Relaxed structures: amorphous SiO2/HfO2 with an oxide layer of 75% P and 25% B

Each slab has the added oxide between SiO2 below and HfO2 above. Learned potentials melted, quenched and relaxed it. DFT then relaxed only its middle, for up to 12 steps.

A slab (B2Hf24O114P6Si24), relaxed in r2SCAN:
170
Lattice="10.5 0 0 0 10.5 0 0 0 30" pbc="T T F"
O 8.882 0.385 5.005
O 0.942 1.291 5.099
O 3.593 0.827 5.232
O 0.524 9.231 5.228
O 6.196 0.616 5.318
O 0.556 6.672 5.46
Si 10.387 0.167 5.585
O 2.601 3.229 5.741
Si 2.325 1.642 5.841
O 7.774 2.646 5.798
Si 7.65 1.052 5.851
O 9.667 4.363 5.957
O 2.803 8.039 5.964
O 5.389 7.23 6.147
Si 1.197 8.036 6.081
Si 4.857 0.524 6.216
O 7.023 5.058 6.221
Si 0.125 5.529 6.526
Si 8.195 3.984 6.577
O 4.294 5.002 6.552
Si 5.708 5.776 6.809
Si 4.173 8.086 6.825
O 4.696 9.592 6.917
Si 2.924 4.26 6.956
O 10.269 0.291 7.196
O 1.544 5.079 7.186
O 7.701 0.554 7.403
O 2.305 1.253 7.445
O 4.858 1.587 7.474
O 9.619 6.216 7.62
O 0.794 8.129 7.678
O 8.791 8.791 8.1
Si 8.999 10.402 8.106
O 8.339 3.732 8.174
O 3.883 7.493 8.319
Si 3.509 1.893 8.351
O 3.242 3.494 8.361
O 5.988 5.991 8.397
Si 9.894 7.629 8.356
Si 4.752 6.532 9.339
O 9.296 0.384 9.606
Si 7.777 3.852 9.697
O 3.61 1.255 9.805
O 6.164 3.995 9.907
O 10.119 7.605 9.97
O 3.775 5.454 10.089
O 8.3 2.588 10.49
O 5.822 6.858 10.541
O 8.026 5.213 10.665
Si 8.609 1.094 10.891
Si 6.4 5.349 10.907
O 7.322 0.213 11.301
Si 3.21 1.551 11.34
O 1.615 1.421 11.512
Si 10.138 8.173 11.494
Si 3.857 4.711 11.591
O 3.609 3.1 11.654
O 0.488 9.55 11.738
O 3.153 8.165 11.998
O 8.573 8.439 11.961
O 5.398 4.968 12.132
O 5.754 8.906 12.128
O 3.858 0.303 12.194
O 9.569 1.109 12.181
Si 0.553 0.552 12.338
O 0.606 7.14 12.33
Si 7.295 9.428 12.292
O 2.741 5.54 12.422
Si 4.24 9.267 12.546
Si 2.173 7.021 12.695
O 10.104 3.687 13.112
O 7.612 3.335 13.695
O 1.045 0.624 13.904
P 8.936 4.116 13.868
O 7.418 9.822 13.862
O 8.609 5.59 14.054
O 4.184 9.02 14.2
O 5.787 1.054 14.28
O 2.379 7.308 14.33
O 4.532 4.242 14.509
B 6.538 0.008 14.663
O 4.771 6.669 14.798
Hf 6.024 2.911 14.96
B 5.188 5.317 14.975
P 3.714 7.763 15.003
P 0.902 0.754 15.447
O 9.981 1.434 15.623
O 9.296 3.859 15.607
O 6.389 5.081 15.58
O 1.958 1.636 16.046
O 9.973 6.93 16.013
O 0.919 9.835 15.978
O 6.421 10.056 15.982
O 7.642 2.106 16.055
Hf 8.224 5.979 16.117
P 9.055 2.497 16.389
O 3.52 8.12 16.431
O 7.164 7.71 16.486
O 8.847 9.567 16.561
O 5.08 2.814 16.811
P 7.405 9.178 16.808
Hf 10.438 8.35 17.119
O 4.041 0.317 17.681
O 9.395 2.579 17.835
O 8.376 5.288 17.897
Hf 2.713 1.924 18.06
P 5.615 3.111 18.248
O 1.787 3.642 18.271
O 1.521 7.743 18.266
Hf 3.094 9.124 18.272
O 7.089 9.55 18.267
O 1.588 0.233 18.468
O 6.778 2.074 18.522
O 5.796 4.53 18.564
O 9.446 7.775 18.792
O 4.534 2.351 19.122
Hf 5.473 0.27 19.167
O 4.754 8.96 19.264
O 9.484 0.297 19.454
Hf 8.277 5.67 19.816
Hf 8.469 2.05 19.878
Hf 8.511 9.099 20.034
Hf 1.249 3.96 20.114
O 2.39 1.977 20.201
O 10.312 5.551 20.184
Hf 1.037 7.321 20.212
O 2.417 5.698 20.311
O 7.271 7.37 20.35
O 2.422 9.105 20.257
O 7.13 0.331 20.394
Hf 0.867 0.377 20.354
O 7.571 3.86 20.425
O 10.391 2.412 20.457
O 10.452 8.979 20.84
O 4.636 0.392 21.226
O 4.598 3.86 21.515
O 4.567 7.344 21.566
O 8.058 1.983 21.979
Hf 3.583 2.14 22.021
Hf 3.614 5.611 22.046
O 8.018 5.662 22.025
Hf 3.585 9.061 22.026
O 8.006 9.14 22.023
O 2.133 0.359 22.112
O 2.138 3.797 22.064
O 2.088 7.417 22.095
Hf 6.541 0.36 22.36
Hf 6.541 3.859 22.358
Hf 6.54 7.362 22.357
O 10.125 0.354 23.025
O 5.651 2.109 22.983
O 10.126 3.85 23.014
O 5.652 5.61 22.975
O 10.125 7.355 23.017
O 5.65 9.11 22.984
Hf 9.063 2.107 23.73
Hf 9.065 5.608 23.717
Hf 9.063 9.108 23.726
O 2.703 2.106 23.903
O 2.705 5.609 23.902
O 2.707 9.108 23.914
Hf 1.378 0.353 23.956
Hf 1.377 3.855 23.95
Hf 1.378 7.356 23.952
O 7.846 0.354 24.083
O 7.849 3.857 24.077
O 7.847 7.352 24.073
O 0.337 2.108 24.799
O 0.338 5.603 24.79
O 0.336 9.102 24.797

A slab (B2Hf24O114P6Si24), relaxed in r2SCAN:
170
Lattice="10.5 0 0 0 10.5 0 0 0 30" pbc="T T F"
O 8.595 2.858 5.281
O 10.207 0.818 5.545
O 0.786 3.398 5.457
O 5.875 2.416 5.603
O 2.65 5.409 5.62
O 3.262 2.797 5.756
O 3.583 8.041 5.829
O 1.741 9.798 5.822
Si 10.053 2.413 5.883
O 4.184 0.282 6.042
Si 7.246 3.088 6.182
Si 2.167 3.931 6.161
O 9.866 8.601 6.24
Si 4.482 1.883 6.287
O 5.073 6.066 6.394
Si 3.532 6.531 6.433
O 7.477 7.368 6.431
Si 3.209 9.513 6.417
Si 0.245 10.005 6.356
O 7.181 4.684 6.465
Si 6.567 6.095 6.968
Si 8.673 8.107 7.264
O 10.048 2.59 7.494
O 7.49 2.323 7.591
O 2.063 4.099 7.795
O 4.572 2.184 7.876
O 0.291 10.341 7.946
O 2.935 6.519 7.954
O 3.147 9.309 8.019
O 8.343 9.506 8.058
Si 8.811 2.454 8.514
O 8.938 7.068 8.533
O 6.499 6.269 8.589
Si 2.335 5.307 8.866
O 8.582 4.153 9.007
Si 9.527 10.202 8.956
Si 8.053 5.759 9.205
O 4.981 0.081 9.407
Si 5.001 1.705 9.352
O 9.082 1.204 9.473
Si 3.701 9.585 9.515
O 1.037 5.827 9.706
O 3.451 4.835 9.921
O 6.417 2.238 9.991
O 9.759 9.267 10.2
O 2.467 10.291 10.306
O 3.877 2.232 10.379
O 4.202 8.313 10.406
O 8.007 5.838 10.841
Si 0.798 6.063 11.315
Si 3.637 5.208 11.486
Si 6.89 2.1 11.557
O 4.984 6.13 11.553
O 0.252 7.524 11.74
Si 5.045 7.756 11.691
Si 10.125 9.01 11.738
O 7.548 0.628 11.764
O 10.239 4.902 11.796
O 6.418 8.631 11.764
O 7.926 3.328 11.887
Si 2.115 10.456 11.879
Si 3.969 2.333 11.993
Si 8.617 4.822 11.983
O 2.276 5.943 11.969
O 0.526 10.318 12.142
O 5.514 2.045 12.44
O 3.709 3.872 12.395
O 2.844 1.264 12.505
O 2.606 9.056 12.505
Si 7.368 9.71 12.526
O 8.816 9.032 12.679
O 4.508 7.87 13.241
O 8.332 5.412 13.488
P 3.138 8.388 13.815
O 6.758 10.093 13.998
O 2.259 7.39 14.404
O 3.535 9.598 14.663
P 8.61 5.394 15.048
O 3.737 1.835 15.22
O 10.128 5.567 15.292
P 7.051 10.387 15.508
O 8.105 4.085 15.602
O 7.868 6.61 15.604
O 7.214 1.343 15.778
O 8.109 9.415 15.996
Hf 3.871 0.093 16.297
O 5.273 3.491 16.331
O 2.795 3.912 16.29
O 5.786 9.8 16.256
P 3.885 2.875 16.359
O 0.279 3.151 16.548
Hf 1.127 5.062 16.592
O 5.178 6.906 16.55
O 0.125 0.598 16.815
O 2.639 6.441 16.935
Hf 6.996 7.9 16.902
Hf 7.086 3.078 17.2
O 2.478 9.797 17.238
P 10.383 1.956 17.381
P 4.026 6.648 17.528
O 3.747 1.916 17.605
O 8.958 2.195 18.021
O 7.118 4.829 18.13
O 0.402 5.251 18.366
O 4.358 5.425 18.415
O 8.042 7.773 18.434
O 4.006 7.886 18.419
O 6.167 2.03 18.624
O 10.445 8.891 18.595
Hf 1.314 10.268 18.736
O 0.698 1.874 18.755
O 6.027 9.299 18.894
O 3.446 0.219 19.648
Hf 4.565 1.902 19.793
B 6.691 10.094 19.777
Hf 9.188 8.489 19.947
O 3.216 3.326 20.031
Hf 7.054 5.253 20.006
O 2.148 8.763 19.956
O 8.034 10.245 19.969
Hf 4.287 8.906 20.091
Hf 9.677 1.927 20.243
O 8.555 3.805 20.218
Hf 10.125 5.138 20.179
B 1.813 7.523 20.332
Hf 3.972 5.064 20.359
O 8.61 6.486 20.403
O 0.205 0.184 20.64
O 2.84 6.695 20.581
O 0.52 7.114 20.639
O 5.757 0.093 20.724
O 5.69 3.784 20.683
O 5.655 6.708 20.651
O 0.459 3.401 20.785
O 4.425 1.738 22.364
O 9.676 1.744 22.358
O 4.421 5.242 22.361
O 9.67 5.244 22.359
O 4.424 8.742 22.364
O 9.673 8.735 22.361
O 1.701 1.737 22.56
O 6.953 1.738 22.55
O 1.699 5.238 22.564
O 6.949 5.238 22.552
O 1.701 8.732 22.562
O 6.95 8.739 22.552
Hf 0.586 3.487 22.845
Hf 5.835 3.487 22.842
Hf 5.834 6.988 22.841
Hf 0.588 10.485 22.845
Hf 5.834 10.489 22.846
Hf 0.585 6.985 22.851
Hf 3.172 1.736 23.949
Hf 8.422 1.738 23.941
Hf 8.419 5.237 23.943
Hf 8.42 8.737 23.943
Hf 3.173 5.236 23.95
Hf 3.172 8.734 23.951
O 4.465 3.487 24.315
O 9.713 3.49 24.314
O 4.468 6.988 24.318
O 9.714 6.987 24.323
O 4.466 10.49 24.321
O 9.714 10.491 24.311
O 2.024 3.486 24.376
O 7.272 3.488 24.369
O 2.026 6.985 24.382
O 7.273 6.988 24.367
O 2.023 10.484 24.374
O 7.273 10.488 24.369

A slab (B2Hf24O114P6Si24), relaxed in r2SCAN:
170
Lattice="10.5 0 0 0 10.5 0 0 0 30" pbc="T T F"
O 8.186 3.61 5.233
O 2.804 2.815 5.252
O 5.684 2.677 5.399
O 4.209 0.537 5.463
O 9.304 6.249 5.489
O 7.726 0.898 5.617
O 0.268 4.088 5.573
O 0.856 7.983 5.674
Si 4.201 2.12 5.825
Si 7.235 2.443 5.907
Si 9.264 4.665 5.906
O 8.827 8.846 5.916
O 6.186 9.282 5.895
O 3.549 8.567 5.982
Si 1.425 3.113 6.143
Si 9.853 7.605 6.226
Si 4.667 9.713 6.283
Si 7.643 9.903 6.308
O 0.707 1.694 6.537
Si 2.077 8.446 6.658
O 1.689 9.894 7.262
O 4.124 2.274 7.43
O 7.365 2.613 7.53
O 1.978 3.761 7.529
O 8.797 4.752 7.461
Si 0.971 0.713 7.82
O 2.145 7.383 7.891
O 10.065 7.369 7.852
O 4.688 10.034 7.872
O 7.71 10.076 7.919
Si 2.926 2.761 8.397
Si 7.881 3.848 8.447
O 10.11 0.345 8.583
O 1.993 1.491 8.827
Si 0.854 7.152 8.855
O 6.613 4.726 8.977
Si 8.787 10.088 9.138
Si 4.788 10.124 9.465
O 3.454 3.631 9.615
O 0.868 5.725 9.617
O 8.553 8.518 9.616
O 8.597 3.299 9.813
O 0.815 8.295 10.006
O 6.207 9.599 9.976
O 4.692 1.125 10.118
O 6.316 7.076 10.164
O 3.667 9.207 10.206
Si 6.401 5.498 10.388
Si 7.148 8.401 10.456
O 8.631 0.306 10.606
Si 3.708 4.13 11.114
O 5.037 5.055 11.126
Si 0.888 5.363 11.213
Si 8.721 3.975 11.304
O 7.753 5.284 11.272
O 10.297 4.222 11.537
O 2.384 4.903 11.64
Si 0.737 8.211 11.63
Si 4.571 1.359 11.742
Si 3.523 9.218 11.835
O 4.023 2.847 12.043
O 0.4 6.676 12.028
O 7.628 8.732 11.978
Si 8.746 9.943 12.003
O 10.2 9.288 12.196
O 3.516 0.273 12.312
O 2.163 8.522 12.278
O 5.997 1.121 12.452
O 4.757 8.439 12.538
O 8.171 3.161 12.598
O 8.437 0.429 13.218
Si 6.939 0.795 13.741
B 7.576 3.319 13.817
O 7.494 4.617 14.365
Hf 5.25 8.411 14.407
O 7.098 2.254 14.503
O 6.42 10.029 14.573
O 6.579 6.874 14.889
O 3.911 6.736 14.992
O 3.769 9.471 15.125
P 6.793 5.483 15.442
O 5.364 4.812 15.659
O 2.951 4.607 16.018
P 4.056 5.685 16.05
O 1.741 10.077 16.107
B 3.114 9.684 16.271
O 7.507 5.496 16.765
O 1.049 3.207 16.914
O 10.195 0.717 17.024
P 2.518 3.567 17.242
O 3.424 2.427 17.335
O 10.442 8.771 17.277
P 0.726 10.148 17.254
O 4.234 6.26 17.449
O 3.64 9.513 17.489
O 8.556 3.128 17.824
O 9.87 6.45 17.833
Hf 10.252 2.401 18.242
O 1.719 7.381 18.328
P 0.217 7.592 18.321
O 2.397 4.503 18.456
Hf 8.53 4.98 18.49
O 1.449 10.353 18.569
O 8.062 0.318 19.223
Hf 3.271 6.082 19.325
O 5.473 0.092 19.384
Hf 3.29 9.784 19.421
O 10.236 4.239 19.451
O 6.86 8.493 19.617
O 10.228 8.085 19.685
P 6.893 10.015 19.712
O 10.401 1.463 20.029
O 4.647 4.895 19.958
O 4.117 7.939 19.985
O 7.439 5.077 20.055
O 3.206 1.095 20.381
O 1.78 6.242 20.852
O 6.821 2.36 20.951
O 1.876 9.473 20.97
Hf 8.619 1.246 21.189
Hf 5.132 1.245 21.258
Hf 0.392 4.527 21.314
Hf 5.968 4.466 21.275
Hf 5.611 8.203 21.317
O 6.935 10.232 21.306
Hf 1.393 1.073 21.439
Hf 0.709 7.904 21.445
O 1.6 3.009 21.572
O 4.492 9.816 21.842
O 9.844 10.16 21.846
O 4.546 3 21.877
O 9.45 2.978 21.857
O 9.925 6.344 21.868
O 5.427 6.388 21.938
O 2.848 1.165 23.429
O 8.099 1.159 23.43
O 2.845 4.654 23.426
O 8.095 4.662 23.429
O 2.85 8.16 23.425
O 8.098 8.159 23.43
O 0.125 1.159 23.627
O 5.378 1.16 23.62
O 0.123 4.66 23.625
O 5.373 4.657 23.623
O 0.126 8.158 23.619
O 5.376 8.16 23.626
Hf 4.259 2.908 23.913
Hf 9.511 2.909 23.913
Hf 4.263 6.408 23.909
Hf 9.509 6.409 23.913
Hf 4.263 9.91 23.911
Hf 9.512 9.908 23.913
Hf 1.597 1.159 25.014
Hf 6.847 1.159 25.013
Hf 1.597 4.658 25.012
Hf 6.844 4.658 25.013
Hf 1.598 8.157 25.008
Hf 6.848 8.158 25.016
O 0.449 2.909 25.44
O 2.89 2.91 25.389
O 5.697 2.908 25.439
O 8.139 2.911 25.384
O 0.451 6.411 25.438
O 2.892 6.408 25.379
O 5.699 6.408 25.438
O 8.141 6.41 25.388
O 0.451 9.906 25.439
O 2.892 9.91 25.38
O 5.7 9.912 25.441
O 8.142 9.909 25.386

A slab (B2Hf24O114P6Si24), relaxed in r2SCAN:
170
Lattice="10.5 0 0 0 10.5 0 0 0 30" pbc="T T F"
O 7.322 1.73 5.309
O 6.641 9.567 5.389
O 9.236 10.458 5.418
O 0.609 8.67 5.534
O 7.77 4.581 5.627
O 7.495 7.1 5.575
O 1.306 0.767 5.778
O 10.034 6.24 5.841
Si 7.697 0.242 5.862
O 2.22 6.694 6.035
O 4.83 7.526 5.977
Si 6.352 8.117 6.121
Si 0.179 10.134 6.073
O 3.028 2.708 6.248
Si 7.357 3.101 6.216
Si 8.454 5.959 6.217
O 4.219 4.967 6.337
Si 0.727 7.261 6.335
Si 3.73 6.478 6.601
O 5.844 3.1 6.833
Si 1.938 1.7 6.95
Si 4.263 3.494 7.004
O 8.655 2.882 7.144
O 7.672 0.173 7.496
O 6.643 8.289 7.704
O 0.143 10.117 7.703
O 0.671 2.4 7.751
O 8.443 6.073 7.851
O 0.541 7.594 7.936
O 2.887 0.908 8.036
O 3.634 6.554 8.199
Si 9.725 2.888 8.332
Si 7.491 9.409 8.505
O 3.903 3.24 8.597
Si 0.024 8.908 8.784
O 10.012 4.357 8.967
O 8.906 8.8 9.009
Si 9.171 5.732 9.249
Si 3.51 1.778 9.279
Si 3.33 5.968 9.642
O 9.158 2.161 9.71
O 2.027 5.03 9.838
O 6.634 9.806 9.792
O 4.792 1.123 10.024
O 10.32 6.546 10.083
O 7.868 5.891 10.212
O 0.727 9.223 10.185
O 2.277 1.876 10.275
O 4.63 5.564 10.482
O 2.583 7.228 10.487
Si 5.423 10.293 10.724
O 4.209 9.225 10.827
Si 1.144 5.996 10.874
Si 9.299 2.718 11.261
O 0.349 2.982 11.586
Si 1.551 1.919 11.703
O 8.568 4.071 11.733
Si 3.339 8.162 11.668
Si 7.858 5.504 11.781
Si 0.748 9.455 11.802
O 0.811 0.523 12.063
Si 4.819 5.692 12.118
O 8.657 1.578 12.231
O 6.079 10.462 12.193
O 6.388 5.539 12.398
O 1.121 5.915 12.389
O 2.095 8.821 12.422
O 4.303 7.194 12.507
O 9.91 8.798 12.471
O 8.736 6.582 12.658
O 2.676 2.29 12.75
O 3.935 4.609 12.85
O 7.486 8.665 12.929
B 7.02 9.979 13.036
P 8.863 7.982 13.293
P 7.946 1.802 13.645
O 6.807 2.703 13.611
Si 3.148 3.499 13.709
O 7.632 0.271 13.973
O 1.855 4 14.491
O 9.11 2.178 14.602
O 4.254 0.295 14.674
O 4.267 2.878 14.699
O 9.206 7.918 14.729
P 4.272 1.513 15.483
B 9.207 2.253 16.03
O 0.381 6.242 16.234
Hf 1.337 4.583 16.258
O 7.05 7.444 16.314
O 3.033 1.697 16.448
O 5.511 1.678 16.411
O 10.035 3.38 16.522
O 9.573 0.972 16.567
O 3.104 5.379 16.64
O 7.99 2.741 16.773
Hf 9.269 7.203 16.819
O 8.502 5.304 16.909
O 9.239 9.194 17.297
P 8.727 3.972 17.565
P 6.452 7.374 17.696
P 9.169 0.111 17.776
O 5.569 6.162 18.033
Hf 6.309 2.21 18.138
O 5.67 8.636 18.115
O 1.879 3.622 18.182
O 7.733 0.478 18.295
Hf 3.161 1.927 18.425
Hf 3.76 5.345 18.391
O 4.634 3.383 18.57
O 7.41 3.907 18.602
O 7.752 7.249 18.561
O 2.441 10.488 18.591
O 10.372 7.17 18.8
O 3.097 7.342 18.787
O 10.151 0.38 18.914
O 9.672 3.949 18.853
O 4.972 0.735 18.969
Hf 3.918 9.173 19.128
Hf 1 3.791 20.077
O 2.483 5.292 20.101
Hf 1.16 0.03 20.223
O 2.066 1.985 20.194
Hf 1.463 7.176 20.152
O 6.924 2.035 20.292
Hf 8.84 7.282 20.275
Hf 6.685 10.44 20.262
Hf 8.211 3.646 20.534
O 2.454 8.995 20.577
O 7.92 9.039 20.551
O 5.117 9.25 20.737
O 10.006 2.462 20.818
O 0.038 5.633 20.816
O 7.929 5.557 20.768
O 10.487 8.815 20.785
O 1.197 0.308 22.392
O 6.446 0.308 22.382
O 1.196 3.806 22.389
O 6.444 3.811 22.382
O 1.198 7.311 22.388
O 6.446 7.307 22.38
O 3.919 0.311 22.575
O 9.172 0.308 22.582
O 3.915 3.808 22.574
O 9.17 3.81 22.582
O 3.92 7.309 22.582
O 9.168 7.312 22.577
Hf 5.035 2.061 22.861
Hf 10.287 2.06 22.874
Hf 5.032 5.558 22.864
Hf 10.283 5.562 22.867
Hf 5.035 9.061 22.862
Hf 10.287 9.059 22.873
Hf 2.454 0.308 23.973
Hf 7.699 0.307 23.968
Hf 2.449 3.807 23.972
Hf 7.696 3.808 23.968
Hf 2.449 7.308 23.972
Hf 7.696 7.308 23.967
O 1.155 2.06 24.35
O 6.403 2.061 24.335
O 1.151 5.563 24.34
O 6.399 5.559 24.339
O 1.157 9.058 24.347
O 6.403 9.06 24.336
O 3.598 2.059 24.391
O 8.844 2.059 24.395
O 3.593 5.555 24.392
O 8.841 5.561 24.391
O 3.599 9.062 24.391
O 8.845 9.057 24.395

A slab (B2Hf24O114P6Si24), relaxed in r2SCAN:
170
Lattice="10.5 0 0 0 10.5 0 0 0 30" pbc="T T F"
O 2.17 0.05 5.316
O 4.675 0.869 5.342
O 9.89 1.242 5.276
O 7.197 1.579 5.519
O 4.207 8.718 5.678
O 5.341 3.475 5.797
Si 3.661 10.243 5.946
Si 0.76 0.581 5.969
Si 5.706 1.906 6.061
O 4.379 6.017 6.056
O 2.787 3.875 6.158
Si 8.631 1.666 6.269
Si 4.265 4.461 6.51
Si 4.683 7.5 6.668
O 0.191 9.733 6.676
O 0.354 4.46 6.827
O 1.183 1.843 6.894
O 8.65 3.185 6.858
O 6.298 7.531 6.93
Si 1.56 3.396 7.106
O 8.454 5.859 7.233
O 8.646 0.603 7.511
Si 9.352 4.511 7.462
O 3.704 10.429 7.571
O 5.608 1.663 7.678
Si 7.62 7.162 7.817
O 8.622 8.437 7.814
Si 9.533 9.768 7.818
O 3.813 7.754 8.024
O 4.452 4.374 8.135
Si 4.726 0.668 8.601
O 2.054 3.38 8.651
O 9.582 4.357 9.058
Si 3.237 4.304 9.229
O 2.544 5.754 9.252
O 7.016 6.809 9.263
O 10.228 9.726 9.295
O 5.968 10.363 9.31
Si 3.153 7.23 9.416
O 1.821 8.082 9.728
O 3.895 1.289 9.839
Si 0.874 9.238 10.327
Si 9.396 5.089 10.476
O 9.099 6.695 10.64
O 4.275 7.118 10.575
O 1.867 10.466 10.567
O 3.702 3.823 10.681
Si 7.547 7.32 10.706
O 7.35 8.919 10.843
Si 6.111 9.979 10.886
Si 3.348 0.317 11.044
O 0.312 4.551 11.167
O 4.513 9.693 11.198
O 8.229 4.479 11.391
O 0.253 8.779 11.777
O 5.848 2.93 11.929
O 6.574 6.784 11.859
Si 4.948 6.839 12.042
O 6.532 0.462 12.108
Si 4.521 3.829 12.076
O 3.136 0.969 12.481
O 4.652 5.343 12.531
P 0.664 4.246 12.628
O 8.258 2.331 12.757
O 1.224 2.831 12.781
Si 6.693 1.869 12.861
Si 8.32 3.933 12.903
O 1.617 5.365 12.985
O 4.441 7.854 13.138
O 3.71 3.224 13.324
O 2.222 8.815 13.29
P 0.707 9.08 13.282
Si 2.591 2.105 13.441
O 9.861 4.316 13.46
O 0.275 10.391 13.764
O 7.235 4.501 13.928
O 10.416 7.859 14.036
B 3.315 8.034 14.011
B 2.312 5.608 14.218
O 6.363 2.108 14.443
O 2.716 6.823 14.439
O 2.379 1.535 14.915
O 2.418 4.584 15.063
Si 6.743 3.552 15.234
O 3.78 8.754 15.207
P 10.03 7.623 15.58
O 9.909 6.1 15.713
O 5.402 4.081 15.946
O 8.707 8.326 15.894
O 8.13 3.567 16.105
O 0.546 2.607 16.169
P 1.885 1.865 16.373
O 0.66 8.208 16.395
Hf 9.977 4.217 16.635
O 4.085 6.651 16.64
P 4.181 8.201 16.597
Hf 3.591 4.699 16.695
O 5.681 8.552 16.831
O 2.955 2.728 17.022
O 1.669 0.57 17.099
Hf 7.497 9.216 17.352
O 7.139 0.588 17.476
O 1.469 4.965 17.493
O 3.271 8.823 17.629
Hf 1.168 9.314 18.063
O 9.823 10.043 18.434
O 9.769 4.034 18.572
O 4.405 0.684 18.708
O 4.592 4.554 18.704
O 9.513 6.82 18.655
Hf 6.16 1.522 18.961
O 1.508 7.458 19
Hf 0.649 5.687 19.147
O 7.571 8.713 19.229
O 4.531 6.98 19.291
O 7.126 3.227 19.419
O 6.797 5.934 19.536
P 5.299 5.698 19.56
O 1.957 9.599 19.954
Hf 8.952 0.005 20.211
O 2.178 2.132 20.175
Hf 8.471 7.216 20.203
Hf 3.39 0.461 20.332
O 7.092 0.535 20.269
Hf 8.764 3.578 20.302
O 2.216 5.412 20.43
Hf 2.985 7.702 20.382
Hf 3.296 3.646 20.451
O 9.671 1.877 20.749
O 9.679 5.421 20.828
O 4.708 2.129 20.859
O 4.88 5.197 20.948
O 9.659 8.771 20.913
O 4.317 9.08 20.918
O 3.347 0.205 22.513
O 8.597 0.202 22.506
O 3.356 3.698 22.512
O 8.607 3.691 22.508
O 3.349 7.207 22.516
O 8.601 7.201 22.509
O 0.625 0.202 22.707
O 5.875 0.201 22.708
O 0.634 3.699 22.7
O 5.883 3.7 22.7
O 0.627 7.201 22.707
O 5.875 7.202 22.71
Hf 4.762 1.952 22.995
Hf 10.012 1.951 22.992
Hf 4.767 5.449 22.997
Hf 10.018 5.447 22.991
Hf 4.76 8.953 23.001
Hf 10.012 8.952 22.993
Hf 2.095 0.203 24.097
Hf 7.348 0.2 24.093
Hf 2.099 3.699 24.094
Hf 7.351 3.696 24.091
Hf 2.098 7.201 24.098
Hf 7.35 7.199 24.093
O 8.641 1.946 24.466
O 0.948 1.955 24.522
O 3.391 1.952 24.47
O 6.2 1.953 24.521
O 0.954 5.449 24.52
O 6.206 5.448 24.521
O 8.645 5.446 24.459
O 3.394 5.45 24.465
O 0.948 8.952 24.52
O 3.389 8.957 24.473
O 6.201 8.951 24.523
O 8.641 8.951 24.464
